Relaxed structures from a DFT study of an O vacancy near the interface of monoclinic HfO2(001) on amorphous SiO2

They can include metastable forms and reference structures, such as a clean host or a free molecule. Learned potentials proposed many of the starting structures, and made any amorphous part.

A reaction's end (HHf50O177Si39, charge +1), relaxed in r2SCAN:
267
Lattice="11.4649 0 0 0.1224 11.5557 0 0 0 26.6217" pbc="T T T"
O 0.55 4.114 0
O 2.873 8.613 0.039
O 10.522 1.815 0.053
O 7.924 8.835 0.111
O 3.358 11.35 0.124
O 1.14 6.755 0.17
O 6.306 4.197 0.299
O 9.704 5.334 0.519
O 0.606 9.345 0.495
O 7.386 0.318 0.636
Hf 5.602 11.429 0.713
O 5.445 7.022 0.768
Hf 3.539 6.763 0.933
Hf 9.99 9.044 0.955
Hf 0.712 2.384 1.128
Hf 7.895 4.524 1.268
Hf 9.104 0.787 1.368
Hf 4.943 3.289 1.462
Hf 2.449 9.995 1.501
Hf 0.146 5.651 1.576
O 3.658 4.864 1.705
Hf 6.823 7.997 1.678
O 1.341 0.413 1.825
O 8.39 2.702 1.825
O 5.86 9.744 1.897
O 10.657 7.4 2.01
H 2.22 0.693 2.143
O 5.555 1.491 2.439
O 10.193 10.716 2.366
O 0.914 3.835 2.498
O 7.776 6.199 2.47
O 3.326 8.38 2.532
O 10.876 1.737 2.713
O 8.629 8.7 2.713
O 3.879 11.029 2.727
O 6.378 4.033 2.843
O 1.756 6.294 2.778
O 3.477 2.791 3.107
O 10.326 5.136 3.214
O 1.274 9.761 3.239
O 8.19 0.558 3.281
O 5.905 7.602 3.51
Hf 0.194 0.012 3.715
Hf 7.199 2.283 3.727
Hf 2.645 4.606 3.671
Hf 9.51 7 3.721
Hf 4.863 9.379 3.749
Hf 4.034 1.077 4.059
Hf 10.882 3.37 4.141
Hf 1.789 7.954 4.132
Hf 8.679 10.305 4.108
Hf 6.349 5.716 4.2
O 1.965 0.773 4.395
O 8.903 3.035 4.522
O 4.35 5.351 4.456
O 6.674 10.05 4.459
O 11.257 7.558 4.564
O 5.911 1.328 5.071
O 1.336 3.637 5.057
O 8.251 5.946 5.124
O 3.665 8.266 5.138
O 10.565 10.556 5.05
O 11.175 1.469 5.334
O 4.398 10.749 5.337
O 6.645 3.793 5.398
O 2.089 6.084 5.394
O 8.977 8.4 5.372
O 3.623 2.1 5.868
O 10.532 4.391 5.946
O 1.381 8.995 5.905
O 8.302 11.306 5.932
O 5.972 6.601 6.052
Hf 1.621 1.744 6.284
Hf 6.304 10.966 6.322
Hf 8.515 4.062 6.37
Hf 3.94 6.357 6.381
Hf 10.874 8.618 6.36
Hf 9.921 0.425 6.739
Hf 5.356 2.766 6.743
Hf 3.129 9.662 6.749
Hf 0.8 5.072 6.788
Hf 7.724 7.351 6.81
O 2.175 11.463 7.037
O 8.997 2.245 7.145
O 4.4 4.548 7.146
O 6.739 9.126 7.1
O 11.347 6.862 7.237
O 10.903 10.277 7.643
O 6.233 1.049 7.673
O 1.676 3.356 7.689
O 8.601 5.653 7.776
O 4.024 7.956 7.754
O 0.124 1.292 7.948
O 4.801 10.52 7.93
O 7.038 3.626 8.009
O 2.467 5.918 8.036
O 9.373 8.192 8.034
O 8.847 0.083 8.529
O 4.287 2.43 8.532
O 2.026 9.302 8.498
O 11.177 4.708 8.616
O 6.688 7.034 8.684
Hf 7.931 1.876 8.931
Hf 1.109 11.119 8.888
Hf 3.342 4.215 8.988
Hf 5.684 8.807 8.955
Hf 10.25 6.513 9.087
Hf 4.72 0.6 9.301
Hf 0.178 2.897 9.382
Hf 9.4 9.827 9.376
Hf 7.118 5.209 9.463
Hf 2.511 7.559 9.467
O 2.725 0.252 9.67
O 7.408 9.536 9.728
O 9.658 2.437 9.878
O 5.112 4.884 9.871
O 0.55 7.096 9.926
O 11.283 10.133 10.203
O 6.61 0.841 10.264
O 2.042 3.179 10.296
O 8.99 5.378 10.409
O 4.451 7.735 10.39
O 0.479 0.994 10.549
O 5.153 10.233 10.516
O 7.354 3.293 10.552
O 2.85 5.606 10.644
O 9.71 7.922 10.727
O 4.333 1.624 11.073
O 2.13 8.837 11.108
O 8.987 10.953 11.143
O 11.273 3.866 11.266
Hf 2.328 1.211 11.542
O 6.732 6.11 11.521
Hf 9.235 3.619 11.616
Hf 7.076 10.46 11.617
Hf 4.722 5.912 11.652
Hf 0.132 8.244 11.724
Hf 6.147 2.192 11.816
Hf 10.772 11.537 11.844
Hf 3.875 9.464 11.911
Hf 1.567 4.596 12.053
O 3.041 11.14 12.349
Hf 8.426 7.024 12.402
O 7.54 8.755 12.373
O 5.023 3.855 12.502
O 1.48 6.872 12.579
O 11.018 9.829 12.707
O 9.656 1.657 12.804
O 2.555 2.891 12.85
O 7.231 0.662 12.887
O 4.023 7.705 13.007
O 0.722 0.661 13.148
O 7.624 3.067 13.067
O 9.369 4.934 13.107
O 5.47 10.504 13.093
O 10.497 7.069 13.184
O 3.3 5.39 13.29
O 4.791 1.59 13.61
Si 4.01 3.098 13.56
Si 2.729 6.885 13.609
Si 8.268 1.698 13.666
O 0.489 4.781 13.674
Si 10.6 5.583 13.965
Si 5.042 0.04 14.255
O 1.61 9.828 14.27
O 8.074 6.923 14.367
Si 0.852 11.3 14.475
O 10.794 11.046 15.03
O 3.891 3.508 15.071
O 2.3 7.41 15.08
O 3.931 11.03 15.09
O 8.22 1.663 15.287
O 6.154 0.236 15.394
Si 1.604 8.805 15.547
O 8.949 9.134 15.504
O 10.409 5.391 15.562
O 1.535 0.418 15.729
Si 8.226 7.686 15.768
O 11.513 8.661 15.944
Si 10.336 9.797 15.977
Si 6.901 1.376 16.248
Si 2.913 11.124 16.329
O 6.014 2.736 16.426
O 6.766 7.863 16.416
Si 4.621 3.582 16.5
O 2.439 9.601 16.699
O 4.79 5.16 16.785
O 9.054 6.949 16.981
Si 10.259 5.881 17.099
O 3.554 2.972 17.535
O 10.19 10.365 17.465
O 3.442 0.322 17.587
O 0.175 6.576 17.58
O 7.203 0.772 17.713
O 4.579 7.695 17.687
Si 6.093 8.297 17.805
O 6.322 9.885 17.905
Si 4.207 6.132 17.951
O 2.627 5.959 18.145
O 9.988 4.737 18.26
Si 3.103 1.695 18.396
O 1.523 1.712 18.7
Si 7.035 11.077 18.736
Si 1.214 6.367 18.794
Si 10.063 10.595 19.045
O 6.684 7.647 19.188
O 4.98 5.635 19.282
O 10.755 0.374 19.431
O 8.475 10.691 19.388
O 1.377 7.723 19.638
O 4.001 1.744 19.721
Si 10.691 4.396 19.719
Si 0.389 1.479 19.837
O 0.629 5.209 19.762
O 10.761 9.368 19.845
O 5.958 11.391 19.895
O 11.014 2.842 19.965
Si 6.16 6.398 20.071
O 7.379 5.396 20.367
O 1.81 10.152 20.429
Si 0.731 8.933 20.464
Si 4.829 0.786 20.717
O 9.779 4.815 21
O 1.179 1.026 21.202
O 5.496 6.799 21.509
O 5.839 1.682 21.593
Si 8.308 4.976 21.621
Si 2.189 11.255 21.571
O 3.796 11.545 21.564
O 5.179 4.16 22.02
O 0.499 8.514 22.021
O 7.705 3.585 22.269
Si 6.199 2.977 22.464
Si 5.027 5.676 22.575
O 8.268 6.178 22.746
O 1.7 10.615 22.996
O 3.533 5.85 23.098
Si 0.701 9.373 23.373
O 5.973 5.766 23.894
O 10.735 9.872 23.927
O 5.929 2.467 23.997
Si 7.342 6.579 24.032
O 9.894 0.749 24.31
O 1.643 4.765 24.291
O 6.997 8.132 24.303
O 11.291 2.918 24.397
Si 3.163 5.205 24.538
O 8.193 10.361 24.477
O 3.41 1.404 24.642
O 1.282 8.425 24.556
O 10.637 5.447 24.714
Si 9.706 10.774 24.761
Si 4.643 2.425 24.961
O 4.009 3.898 25.001
Si 0.302 4.339 24.994
Si 11.047 1.508 25.108
Si 7.199 9.391 25.312
O 0.96 0.672 25.366
O 8.125 6.058 25.367
O 3.412 6.247 25.695
Si 9.688 6.234 25.749
O 5.891 10.203 25.778
Si 2.482 1.085 25.981
O 10.163 7.739 25.984
Si 1.352 8.23 26.141
O 9.902 10.771 26.391
O 5.031 1.914 26.494

A reaction's end (HHf50O177Si39, charge +1), relaxed in r2SCAN:
267
Lattice="11.4649 0 0 0.1224 11.5557 0 0 0 26.6217" pbc="T T T"
O 10.614 1.761 0.074
O 0.546 4.097 0.061
O 2.85 8.706 0.086
O 7.907 8.817 0.103
O 3.306 11.512 0.114
O 1.166 6.783 0.211
O 6.364 4.208 0.292
O 9.706 5.35 0.503
O 0.562 9.347 0.523
O 7.459 0.338 0.595
Hf 5.74 11.444 0.739
O 5.41 7.071 0.761
H 3.089 0.528 0.905
Hf 3.505 6.807 0.952
Hf 9.97 9.034 0.963
Hf 0.767 2.289 1.233
Hf 7.942 4.52 1.287
Hf 9.175 0.787 1.387
Hf 4.979 3.33 1.442
Hf 0.149 5.628 1.584
Hf 2.329 10.042 1.606
O 3.685 4.892 1.696
Hf 6.821 7.982 1.68
O 1.265 0.376 1.801
O 8.41 2.691 1.823
O 5.931 9.768 1.92
O 10.649 7.386 2.008
O 5.568 1.498 2.402
O 10.171 10.702 2.377
O 0.912 3.819 2.545
O 7.77 6.198 2.472
O 3.287 8.389 2.572
O 10.824 1.755 2.733
O 8.626 8.69 2.72
O 3.897 11.019 2.676
O 6.388 4.029 2.843
O 1.759 6.271 2.791
O 3.461 2.788 3.035
O 10.3 5.123 3.195
O 8.174 0.549 3.263
O 1.233 9.737 3.292
O 5.884 7.592 3.501
Hf 0.227 0.041 3.678
Hf 7.203 2.273 3.725
Hf 2.651 4.593 3.673
Hf 9.515 7.001 3.722
Hf 4.866 9.382 3.74
Hf 3.999 1.08 4.011
Hf 8.692 10.306 4.108
Hf 10.88 3.384 4.167
Hf 6.348 5.715 4.204
Hf 1.804 7.919 4.166
O 1.974 0.769 4.415
O 8.898 3.034 4.53
O 4.354 5.336 4.465
O 6.679 10.033 4.469
O 11.261 7.537 4.574
O 5.89 1.326 5.04
O 10.572 10.576 5.043
O 1.343 3.653 5.079
O 8.25 5.95 5.124
O 3.682 8.263 5.155
O 11.19 1.49 5.333
O 4.389 10.753 5.313
O 6.643 3.793 5.399
O 2.098 6.093 5.406
O 8.984 8.406 5.373
O 3.62 2.128 5.827
O 10.528 4.413 5.949
O 1.389 8.984 5.92
O 8.3 11.326 5.92
O 5.977 6.606 6.051
Hf 1.627 1.749 6.29
Hf 6.302 10.97 6.306
Hf 8.508 4.066 6.375
Hf 3.95 6.36 6.392
Hf 10.878 8.624 6.36
Hf 9.93 0.429 6.724
Hf 5.347 2.764 6.726
Hf 0.803 5.077 6.8
Hf 7.729 7.358 6.81
Hf 3.136 9.664 6.752
O 2.188 11.469 7.043
O 9.008 2.252 7.144
O 6.746 9.134 7.102
O 4.409 4.55 7.153
O 11.354 6.871 7.247
O 10.909 10.283 7.638
O 6.232 1.057 7.657
O 1.678 3.36 7.698
O 8.602 5.66 7.777
O 4.029 7.958 7.763
O 0.129 1.294 7.946
O 4.805 10.524 7.921
O 7.042 3.629 8.006
O 2.472 5.919 8.041
O 9.377 8.197 8.033
O 8.848 0.084 8.515
O 4.274 2.422 8.513
O 2.033 9.306 8.502
O 11.178 4.711 8.618
O 6.689 7.037 8.683
Hf 7.936 1.878 8.922
Hf 1.114 11.122 8.887
Hf 3.347 4.214 8.99
Hf 5.689 8.812 8.954
Hf 10.254 6.519 9.089
Hf 4.723 0.603 9.293
Hf 0.181 2.899 9.382
Hf 9.403 9.835 9.37
Hf 7.122 5.212 9.461
Hf 2.516 7.562 9.47
O 2.73 0.249 9.674
O 7.414 9.536 9.729
O 9.662 2.436 9.877
O 5.117 4.881 9.872
O 0.555 7.097 9.93
O 11.285 10.137 10.2
O 6.611 0.844 10.254
O 2.046 3.181 10.299
O 8.993 5.38 10.408
O 4.455 7.738 10.393
O 0.484 0.997 10.548
O 7.359 3.295 10.547
O 5.156 10.236 10.513
O 2.855 5.607 10.645
O 9.715 7.923 10.727
O 4.337 1.633 11.064
O 2.133 8.841 11.111
O 8.99 10.961 11.136
O 11.276 3.868 11.265
Hf 2.334 1.212 11.541
O 6.736 6.113 11.52
Hf 9.238 3.621 11.612
Hf 7.081 10.461 11.614
Hf 4.727 5.914 11.652
Hf 0.135 8.246 11.726
Hf 6.151 2.195 11.809
Hf 10.775 11.54 11.841
Hf 3.88 9.467 11.911
Hf 1.572 4.596 12.051
Hf 8.429 7.026 12.401
O 7.549 8.76 12.375
O 3.051 11.145 12.352
O 5.028 3.856 12.501
O 1.485 6.875 12.581
O 11.018 9.832 12.704
O 9.66 1.659 12.801
O 2.559 2.892 12.85
O 7.234 0.666 12.88
O 4.029 7.706 13.007
O 0.724 0.658 13.147
O 7.627 3.07 13.061
O 9.374 4.935 13.105
O 5.476 10.503 13.092
O 10.5 7.071 13.184
O 3.306 5.391 13.288
O 4.794 1.589 13.605
Si 4.015 3.098 13.557
Si 2.735 6.885 13.608
Si 8.271 1.701 13.661
O 0.494 4.782 13.672
Si 10.605 5.584 13.962
Si 5.044 0.04 14.253
O 1.615 9.825 14.267
O 8.071 6.92 14.365
Si 0.853 11.295 14.473
O 10.798 11.035 15.03
O 3.898 3.507 15.069
O 2.311 7.407 15.081
O 3.936 11.032 15.092
O 8.224 1.667 15.281
O 6.158 0.238 15.39
Si 1.61 8.801 15.544
O 8.953 9.121 15.514
O 10.418 5.393 15.559
O 1.536 0.416 15.726
Si 8.221 7.676 15.77
O 11.519 8.648 15.936
Si 10.343 9.784 15.976
Si 6.907 1.378 16.243
Si 2.915 11.124 16.328
O 6.017 2.735 16.429
O 6.761 7.859 16.415
Si 4.624 3.581 16.5
O 2.44 9.601 16.698
O 4.791 5.159 16.785
O 9.036 6.925 16.983
Si 10.252 5.87 17.098
O 3.554 2.97 17.531
O 10.209 10.351 17.465
O 3.44 0.32 17.589
O 0.15 6.584 17.598
O 7.217 0.768 17.703
O 4.568 7.698 17.674
Si 6.082 8.299 17.8
Si 4.192 6.136 17.94
O 6.319 9.886 17.897
O 2.611 5.964 18.118
O 9.993 4.707 18.243
Si 3.105 1.695 18.396
O 1.527 1.712 18.707
Si 7.044 11.073 18.724
Si 1.205 6.354 18.794
Si 10.071 10.577 19.044
O 6.659 7.654 19.191
O 4.949 5.645 19.282
O 10.763 0.354 19.435
O 8.481 10.677 19.376
O 4.011 1.747 19.719
Si 10.691 4.373 19.704
O 0.636 5.174 19.744
O 1.37 7.691 19.667
Si 0.393 1.463 19.842
O 10.759 9.347 19.848
O 5.975 11.398 19.885
O 11.008 2.821 19.977
Si 6.135 6.399 20.067
O 7.357 5.394 20.344
O 1.808 10.128 20.419
Si 0.725 8.913 20.476
Si 4.839 0.781 20.708
O 9.77 4.817 20.97
O 1.188 1.002 21.202
O 5.476 6.788 21.513
O 3.809 11.524 21.541
O 5.839 1.67 21.604
Si 8.3 4.983 21.59
Si 2.204 11.229 21.555
O 5.169 4.146 22.014
O 0.487 8.513 22.038
O 7.706 3.59 22.244
Si 6.206 2.976 22.453
Si 5.02 5.66 22.578
O 8.261 6.193 22.705
O 1.749 10.579 22.983
O 3.531 5.819 23.126
Si 0.706 9.384 23.382
O 5.987 5.744 23.882
O 10.75 9.938 23.913
O 5.956 2.489 23.998
Si 7.346 6.578 24.005
O 6.963 8.121 24.293
O 9.802 0.784 24.351
O 11.212 2.964 24.428
O 1.692 4.667 24.36
O 3.429 1.468 24.549
O 8.191 10.328 24.47
Si 3.183 5.208 24.587
O 1.266 8.449 24.586
O 10.719 5.499 24.739
Si 9.689 10.784 24.769
Si 4.679 2.452 24.967
O 0.931 0.652 25.095
Si 11.006 1.526 25.086
O 4.069 3.933 25.093
Si 0.318 4.336 25.059
O 8.16 6.064 25.317
Si 7.185 9.374 25.305
Si 2.335 1.231 25.749
O 3.397 6.303 25.698
Si 9.709 6.256 25.735
O 5.895 10.219 25.78
O 10.163 7.763 25.977
Si 1.348 8.263 26.172
O 9.899 10.761 26.394
O 5.028 1.907 26.49

A reaction's end (HHf50O177Si39, charge +1), relaxed in r2SCAN:
267
Lattice="11.4649 0 0 0.1224 11.5557 0 0 0 26.6217" pbc="T T T"
O 0.57 4.043 0.03
O 3.357 11.313 0.021
O 10.482 1.807 0.067
H 2.462 2.122 0.116
O 2.845 8.65 0.09
O 7.916 8.826 0.111
O 1.138 6.746 0.178
O 6.324 4.184 0.281
O 9.707 5.313 0.512
O 0.565 9.34 0.501
O 7.351 0.318 0.61
O 5.425 7.025 0.774
Hf 5.588 11.404 0.754
Hf 3.517 6.793 0.953
Hf 9.982 9.023 0.964
Hf 0.657 2.232 1.249
Hf 7.906 4.508 1.268
Hf 9.059 0.758 1.368
Hf 4.957 3.312 1.464
Hf 2.387 10.098 1.54
Hf 0.152 5.604 1.573
O 1.229 0.379 1.746
O 3.653 4.868 1.687
Hf 6.828 7.969 1.676
O 8.365 2.681 1.822
O 5.903 9.729 1.906
O 10.65 7.367 1.996
O 5.547 1.494 2.413
O 10.14 10.698 2.37
O 0.901 3.779 2.526
O 7.777 6.179 2.465
O 3.298 8.393 2.558
O 10.791 1.756 2.725
O 8.628 8.672 2.72
O 3.928 11.016 2.662
O 6.375 4.031 2.839
O 1.749 6.269 2.776
O 3.484 2.808 3.083
O 10.323 5.12 3.206
O 8.147 0.541 3.269
O 1.259 9.762 3.257
O 5.898 7.584 3.503
Hf 0.218 0.015 3.658
Hf 7.186 2.273 3.728
Hf 2.641 4.597 3.674
Hf 9.517 6.988 3.717
Hf 4.861 9.365 3.737
Hf 3.993 1.074 4.007
Hf 1.801 7.938 4.134
Hf 8.684 10.294 4.105
Hf 10.872 3.379 4.175
Hf 6.346 5.71 4.203
O 1.958 0.773 4.387
O 8.888 3.034 4.525
O 4.345 5.346 4.454
O 6.673 10.027 4.462
O 11.26 7.555 4.554
O 5.882 1.319 5.046
O 10.569 10.568 5.031
O 1.334 3.651 5.076
O 8.247 5.943 5.122
O 3.674 8.254 5.146
O 11.179 1.481 5.322
O 4.38 10.743 5.307
O 6.631 3.786 5.395
O 2.087 6.092 5.394
O 8.981 8.399 5.371
O 3.61 2.103 5.84
O 1.386 8.988 5.899
O 8.296 11.314 5.918
O 10.521 4.404 5.954
O 5.972 6.596 6.053
Hf 1.617 1.741 6.28
Hf 10.878 8.621 6.35
Hf 6.294 10.966 6.299
Hf 8.498 4.062 6.373
Hf 3.939 6.358 6.382
Hf 9.923 0.426 6.718
Hf 5.335 2.757 6.725
Hf 3.13 9.66 6.742
Hf 0.801 5.075 6.794
Hf 7.725 7.355 6.807
O 2.175 11.462 7.031
O 8.998 2.247 7.138
O 4.393 4.543 7.141
O 6.737 9.129 7.097
O 11.346 6.867 7.235
O 10.902 10.28 7.63
O 6.227 1.051 7.657
O 1.671 3.354 7.693
O 8.596 5.655 7.776
O 4.022 7.955 7.756
O 0.121 1.291 7.94
O 4.797 10.521 7.915
O 7.034 3.626 8.003
O 2.464 5.918 8.034
O 9.371 8.194 8.03
O 8.845 0.083 8.514
O 4.274 2.423 8.518
O 2.022 9.301 8.492
O 11.176 4.712 8.617
O 6.685 7.036 8.682
Hf 7.93 1.875 8.919
Hf 5.683 8.809 8.948
Hf 1.107 11.119 8.88
Hf 3.34 4.212 8.984
Hf 10.248 6.517 9.084
Hf 4.718 0.599 9.291
Hf 0.175 2.897 9.377
Hf 9.396 9.833 9.365
Hf 7.116 5.209 9.458
Hf 2.51 7.561 9.464
O 2.724 0.248 9.666
O 7.407 9.537 9.724
O 9.655 2.437 9.872
O 5.109 4.883 9.867
O 0.548 7.098 9.923
O 11.279 10.135 10.195
O 6.606 0.843 10.253
O 2.04 3.179 10.295
O 8.987 5.38 10.407
O 4.449 7.736 10.388
O 0.478 0.995 10.542
O 7.352 3.294 10.546
O 5.15 10.235 10.508
O 2.847 5.606 10.64
O 9.708 7.921 10.726
O 4.332 1.628 11.063
O 2.127 8.841 11.104
O 8.985 10.959 11.134
O 11.27 3.866 11.262
Hf 2.328 1.212 11.535
O 6.729 6.112 11.519
Hf 9.232 3.622 11.61
Hf 4.72 5.914 11.646
Hf 7.075 10.461 11.61
Hf 0.128 8.247 11.72
Hf 6.145 2.195 11.807
Hf 10.77 11.54 11.837
Hf 3.873 9.467 11.905
Hf 1.566 4.596 12.047
O 3.042 11.143 12.348
Hf 8.424 7.027 12.397
O 7.541 8.759 12.37
O 5.021 3.855 12.499
O 1.478 6.876 12.576
O 11.015 9.834 12.703
O 9.654 1.658 12.8
O 2.553 2.892 12.846
O 7.228 0.665 12.88
O 4.022 7.708 13.003
O 0.718 0.662 13.143
O 7.622 3.069 13.06
O 9.368 4.936 13.104
O 5.469 10.504 13.088
O 10.495 7.072 13.182
O 3.299 5.392 13.285
O 4.788 1.59 13.606
Si 4.008 3.098 13.556
Si 2.728 6.887 13.603
Si 8.265 1.7 13.659
O 0.488 4.784 13.669
Si 10.599 5.586 13.96
Si 5.04 0.04 14.25
O 1.61 9.83 14.266
O 8.071 6.928 14.366
Si 0.85 11.301 14.471
O 10.796 11.045 15.034
O 3.887 3.506 15.069
O 2.303 7.411 15.076
O 3.933 11.03 15.09
O 8.218 1.666 15.281
O 6.153 0.238 15.39
Si 1.604 8.805 15.541
O 8.949 9.136 15.511
O 10.412 5.397 15.559
O 1.536 0.422 15.723
Si 8.223 7.688 15.767
O 11.514 8.656 15.937
Si 10.34 9.794 15.978
Si 6.9 1.379 16.241
Si 2.912 11.126 16.325
O 6.012 2.739 16.423
O 6.764 7.873 16.416
Si 4.619 3.583 16.497
O 2.435 9.604 16.696
O 4.786 5.161 16.783
O 9.044 6.944 16.98
Si 10.256 5.883 17.095
O 3.557 2.972 17.537
O 10.204 10.353 17.471
O 3.436 0.322 17.588
O 0.164 6.587 17.587
O 7.202 0.776 17.708
O 4.573 7.701 17.679
Si 6.085 8.307 17.802
Si 4.201 6.138 17.944
O 6.309 9.896 17.908
O 2.621 5.97 18.136
O 9.99 4.732 18.252
Si 3.102 1.695 18.397
O 1.523 1.715 18.708
Si 7.034 11.084 18.733
Si 1.209 6.37 18.793
Si 10.065 10.591 19.048
O 6.671 7.661 19.189
O 4.97 5.645 19.279
O 10.756 0.371 19.436
O 8.474 10.691 19.382
O 3.999 1.743 19.726
Si 10.691 4.396 19.71
O 1.369 7.719 19.652
Si 0.386 1.48 19.842
O 0.633 5.201 19.754
O 10.757 9.37 19.864
O 5.967 11.405 19.902
O 11.009 2.841 19.97
Si 6.148 6.409 20.069
O 7.372 5.412 20.36
O 1.808 10.146 20.448
Si 0.726 8.928 20.478
Si 4.827 0.788 20.723
O 9.778 4.83 20.986
O 1.175 1.024 21.209
O 5.484 6.805 21.51
O 5.823 1.683 21.618
Si 8.309 4.991 21.607
Si 2.186 11.255 21.579
O 3.793 11.543 21.57
O 5.177 4.165 22.017
O 0.505 8.516 22.04
O 7.712 3.592 22.244
Si 6.209 2.991 22.456
Si 5.022 5.681 22.577
O 8.267 6.185 22.739
O 1.699 10.629 23.021
O 3.529 5.848 23.107
Si 0.703 9.371 23.393
O 5.974 5.765 23.891
O 10.736 9.873 23.942
O 5.972 2.51 24.007
Si 7.344 6.58 24.031
O 9.908 0.739 24.315
O 1.652 4.744 24.32
O 6.993 8.13 24.306
O 11.261 2.938 24.398
O 3.469 1.412 24.522
O 8.183 10.361 24.481
Si 3.162 5.223 24.557
O 1.29 8.438 24.581
O 10.665 5.451 24.738
Si 9.697 10.767 24.774
Si 4.682 2.456 24.955
O 3.998 3.901 25.018
Si 0.313 4.331 25.041
Si 11.004 1.55 25.131
Si 7.187 9.39 25.32
O 0.978 0.783 25.41
O 8.131 6.046 25.356
O 3.412 6.275 25.701
Si 2.563 0.919 25.763
Si 9.691 6.229 25.752
O 5.876 10.194 25.789
O 10.149 7.736 25.978
Si 1.345 8.236 26.172
O 9.883 10.769 26.4
O 4.971 1.915 26.486
